Relaxed crystal structures

LaThPSe3 (P21/m), relaxed in r2SCAN+rVV10:
{"group": "P2_1/m", "cell": {"a": 8.425, "b": 4.114, "c": 8.513, "beta": 90.26}, "sites": [["La", "2e", 0.2459, 0.25, 0.1268], ["Th", "2e", 0.2723, 0.25, 0.6262], ["P", "2e", 0.0008, 0.25, 0.4164], ["Se", "2e", 0.0076, 0.25, 0.8449], ["Se", "2e", 0.6294, 0.25, 0.1322], ["Se", "2e", 0.6343, 0.25, 0.6191]]}

AcThPSe3 (P21/m), relaxed in r2SCAN+rVV10:
{"group": "P2_1/m", "cell": {"a": 8.517, "b": 4.172, "c": 8.676, "beta": 90.41}, "sites": [["Ac", "2e", 0.2477, 0.25, 0.1257], ["Th", "2e", 0.2717, 0.25, 0.6236], ["P", "2e", 0.0002, 0.25, 0.419], ["Se", "2e", 0.0125, 0.25, 0.8401], ["Se", "2e", 0.6304, 0.25, 0.1402], ["Se", "2e", 0.6328, 0.25, 0.6136]]}

ScTh2PSe4 (C2/c), relaxed in r2SCAN+rVV10:
{"group": "C2/c", "cell": {"a": 16.025, "b": 6.787, "c": 7.44, "beta": 96.39}, "sites": [["Th", "8f", 0.093, 0.2901, 0.0661], ["Sc", "4d", 0.25, 0.25, 0.5], ["P", "4e", 0, 0.5677, 0.25], ["Se", "8f", 0.0906, 0.1215, 0.4307], ["Se", "8f", 0.2173, 0.5789, 0.3104]]}

LaThPSe3 (Pc), relaxed in r2SCAN+rVV10:
{"group": "Pc", "cell": {"a": 8.321, "b": 4.268, "c": 8.389, "beta": 89.82}, "sites": [["Th", "2a", 0.268, 0.4495, 0.875], ["La", "2a", 0.7445, 0.9696, 0.1123], ["P", "2a", 0.0158, 0.4364, 0.1309], ["Se", "2a", 0.0167, 0.0856, 0.3531], ["Se", "2a", 0.6342, 0.4892, 0.8662], ["Se", "2a", 0.3718, 0.9828, 0.1162]]}

YThPSe3 (P21/m), relaxed in r2SCAN+rVV10:
{"group": "P2_1/m", "cell": {"a": 8.326, "b": 4.029, "c": 8.284, "beta": 89.71}, "sites": [["Y", "2e", 0.2438, 0.25, 0.1285], ["Th", "2e", 0.2705, 0.25, 0.629], ["P", "2e", 0.0021, 0.25, 0.4126], ["Se", "2e", -0.0004, 0.25, 0.8508], ["Se", "2e", 0.6292, 0.25, 0.119], ["Se", "2e", 0.6346, 0.25, 0.6292]]}
